Relaxed crystal structures

ZrIrH7 (C2/m), relaxed in r2SCAN:
{"group": "C2/m", "cell": {"a": 8.027, "b": 4.615, "c": 9.443, "beta": 88.04}, "sites": [["Zr", "4i", 0.9662, 0, 0.1779], ["Ir", "4i", 0.2888, 0, 0.2536], ["H", "4g", 0, 0.215, 0], ["H", "4i", 0.1185, 0, 0.3593], ["H", "8j", 0.3576, 0.2389, 0.3669], ["H", "4i", 0.4739, 0, 0.1693], ["H", "8j", 0.2123, 0.2621, 0.1497]]}

ZrIrH6Te (C2/m), relaxed in r2SCAN:
{"group": "C2/m", "cell": {"a": 8.065, "b": 4.649, "c": 13.305, "beta": 93.85}, "sites": [["Zr", "4i", 0.9807, 0, 0.2786], ["Ir", "4i", 0.3145, 0, 0.3261], ["Te", "4i", 0.8877, 0, 0.0712], ["H", "4i", 0.1642, 0, 0.4058], ["H", "8j", 0.4046, 0.2382, 0.4047], ["H", "4i", 0.4774, 0, 0.2547], ["H", "8j", 0.2194, 0.2583, 0.2552]]}

ZrIr2H7 (C2), relaxed in r2SCAN:
{"group": "C2", "cell": {"a": 7.903, "b": 4.597, "c": 11.467, "beta": 102.49}, "sites": [["Zr", "4c", 0.9146, 0, 0.2265], ["Ir", "4c", 0.2698, -0.0008, 0.2952], ["Ir", "4c", 0.1656, 1.0068, 0.0018], ["H", "4c", 0.1418, 0.0058, 0.3905], ["H", "4c", 0.3804, 0.2424, 0.386], ["H", "4c", 0.3821, 0.7671, 0.3902], ["H", "4c", 0.4214, -0.0045, 0.2122], ["H", "4c", 0.1532, 0.2628, 0.2124], ["H", "4c", 0.1539, 0.7215, 0.2249], ["H", "4c", 0.3598, 0.1355, 0.971]]}

ZrIrPtH7 (C2/m), relaxed in r2SCAN:
{"group": "C2/m", "cell": {"a": 8.084, "b": 4.484, "c": 11.804, "beta": 110.85}, "sites": [["Zr", "4i", 0.8706, 0, 0.2131], ["Ir", "4i", 0.2483, 0, 0.3027], ["Pt", "4i", 0.1966, 0, 0.0486], ["H", "4i", 0.2058, 0, 0.4239], ["H", "8j", 0.3997, 0.242, 0.3798], ["H", "4i", 0.3637, 0, 0.1905], ["H", "8j", 0.1063, 0.2827, 0.26], ["H", "4i", 0.0121, 0, 0.9231]]}
